Relaxed structures: Fm-3m Au(111) on R-3m CuInO2(01-12)

8 cells of Au(111) on 3 of CuInO2(01-12), with [10-1] along [01-1-1]; the film is strained by +4.8% and −1.7% in the plane and −2.0% along its normal. The learned potential PET-MAD placed the film on the substrate, for up to three pairs of terminations. DFT then relaxed up to 6 Å on each side of the interface, with the rest of the substrate held and the rest of the film rigid, and the same atoms of each slab alone.

The interface (Au40Cu27In27O54), relaxed in r2SCAN+rVV10:
148
Lattice="0 6.0915 0 -9.8979 0 0 0 0 48" pbc="T T F"
O -6.599 0.641 6.915
O -3.299 0.641 6.915
O 0 0.641 6.915
In -8.248 1.771 7.515
In -4.949 1.771 7.515
In -1.65 1.771 7.515
Cu -6.598 5.005 7.511
Cu -3.299 5.005 7.511
Cu 0 5.005 7.511
O -6.598 3.211 7.938
O -3.299 3.211 7.938
O 0.001 3.211 7.938
O -8.248 1.597 9.663
O -4.949 1.597 9.663
O -1.65 1.597 9.663
In -6.599 2.924 10.126
In -3.3 2.924 10.126
In 0 2.924 10.126
Cu -8.246 5.954 10.226
Cu -4.947 5.954 10.226
Cu -1.647 5.954 10.226
O -8.248 4.205 10.721
O -4.949 4.205 10.721
O -1.65 4.205 10.721
O -6.599 2.47 12.273
O -3.299 2.47 12.273
O 0 2.47 12.273
Cu -6.599 0.731 12.846
Cu -3.299 0.731 12.846
Cu 0 0.731 12.846
In -8.248 3.776 12.846
In -4.949 3.776 12.846
In -1.65 3.776 12.846
O -6.599 5.083 13.419
O -3.299 5.083 13.419
O 0 5.083 13.419
O -8.248 3.364 14.987
O -4.949 3.364 14.987
O -1.65 3.364 14.987
Cu -8.248 1.624 15.56
Cu -4.949 1.624 15.56
Cu -1.65 1.624 15.56
In -6.599 4.67 15.56
In -3.299 4.67 15.56
In 0 4.67 15.56
O -8.248 5.976 16.133
O -4.949 5.976 16.133
O -1.65 5.976 16.133
O -6.599 4.257 17.701
O -3.299 4.257 17.701
O 0 4.257 17.701
Cu -6.599 2.518 18.274
Cu -3.299 2.518 18.274
Cu 0 2.518 18.274
In -8.248 5.563 18.274
In -4.949 5.563 18.274
In -1.65 5.563 18.274
O -6.599 0.778 18.847
O -3.299 0.778 18.847
O 0 0.778 18.847
O -8.248 5.151 20.415
O -4.949 5.151 20.415
O -1.65 5.151 20.415
In -6.599 0.365 20.988
In -3.299 0.365 20.988
In 0 0.365 20.988
Cu -8.248 3.411 20.988
Cu -4.949 3.411 20.988
Cu -1.65 3.411 20.988
O -8.248 1.672 21.561
O -4.949 1.672 21.561
O -1.65 1.672 21.561
O -6.599 6.044 23.129
O -3.299 6.044 23.129
O 0 6.044 23.129
In -8.248 1.259 23.702
In -4.949 1.259 23.702
In -1.65 1.259 23.702
Cu -6.599 4.304 23.702
Cu -3.299 4.304 23.702
Cu 0 4.304 23.702
O -6.599 2.565 24.275
O -3.299 2.565 24.275
O 0 2.565 24.275
O -4.951 0.838 25.843
O -1.647 0.838 25.843
O -8.248 0.857 25.838
Cu -8.247 5.198 26.336
In -6.599 2.163 26.408
In -3.299 2.158 26.406
In 0.001 2.164 26.408
Cu -4.938 5.181 26.371
Cu -1.661 5.181 26.369
O -8.247 3.481 26.936
O -4.949 3.448 26.953
O -1.65 3.448 26.952
O -3.298 1.744 28.553
O -9.852 1.829 28.563
O -6.643 1.828 28.565
Cu -3.299 0.004 29.066
In -4.949 3.084 29.128
In -1.649 3.086 29.127
In -8.248 3.237 29.099
Cu -9.886 0.138 29.255
Cu -6.608 0.136 29.251
O -3.3 4.349 29.436
O -6.538 4.443 29.511
O -0.058 4.444 29.505
Au -8.246 0.257 31.602
Au -5.739 1.669 31.621
Au -0.854 1.681 31.621
Au -3.297 0.214 31.702
Au -3.291 3.176 31.82
Au -5.818 4.759 31.828
Au -0.783 4.789 31.822
Au -8.259 3.104 31.867
Au -1.593 0.146 34.065
Au -6.546 0.191 34.054
Au -9.039 1.624 34.103
Au -4.055 1.665 34.083
Au -6.502 3.175 34.092
Au -1.547 3.199 34.067
Au -8.954 4.749 34.07
Au -4.057 4.756 34.057
Au -9.782 0.146 36.394
Au -4.833 0.146 36.394
Au -7.308 1.668 36.394
Au -2.359 1.668 36.394
Au -9.782 3.191 36.394
Au -4.833 3.191 36.394
Au -7.308 4.714 36.394
Au -2.359 4.714 36.394
Au -8.071 0.141 38.712
Au -3.122 0.141 38.712
Au -5.596 1.664 38.712
Au -0.647 1.664 38.712
Au -8.071 3.187 38.712
Au -3.122 3.187 38.712
Au -5.596 4.71 38.712
Au -0.647 4.71 38.712
Au -6.363 0.136 41.075
Au -1.414 0.136 41.075
Au -8.837 1.658 41.075
Au -3.888 1.658 41.075
Au -6.363 3.181 41.075
Au -1.414 3.181 41.075
Au -8.837 4.704 41.075
Au -3.888 4.704 41.075

The strained slab of Fm-3m Au(111) alone (Au40), relaxed in r2SCAN+rVV10:
40
Lattice="0 6.0915 0 -9.8979 0 0 0 0 22.4" pbc="T T F"
Au -8.237 0.154 6.566
Au -3.288 0.154 6.566
Au -5.763 1.676 6.566
Au -0.814 1.676 6.566
Au -8.237 3.199 6.566
Au -3.288 3.199 6.566
Au -5.763 4.722 6.566
Au -0.814 4.722 6.566
Au -6.519 0.152 8.891
Au -1.57 0.152 8.891
Au -8.993 1.675 8.891
Au -4.044 1.675 8.891
Au -6.519 3.197 8.891
Au -1.57 3.197 8.891
Au -8.993 4.72 8.891
Au -4.044 4.72 8.891
Au -9.768 0.15 11.201
Au -4.819 0.15 11.201
Au -7.293 1.673 11.201
Au -2.344 1.673 11.201
Au -9.768 3.196 11.201
Au -4.819 3.196 11.201
Au -7.293 4.719 11.201
Au -2.344 4.719 11.201
Au -8.056 0.146 13.519
Au -3.107 0.146 13.519
Au -5.582 1.669 13.519
Au -0.633 1.669 13.519
Au -8.056 3.192 13.519
Au -3.107 3.192 13.519
Au -5.582 4.715 13.519
Au -0.633 4.715 13.519
Au -6.348 0.14 15.882
Au -1.399 0.14 15.882
Au -8.823 1.663 15.882
Au -3.874 1.663 15.882
Au -6.348 3.186 15.882
Au -1.399 3.186 15.882
Au -8.823 4.709 15.882
Au -3.874 4.709 15.882
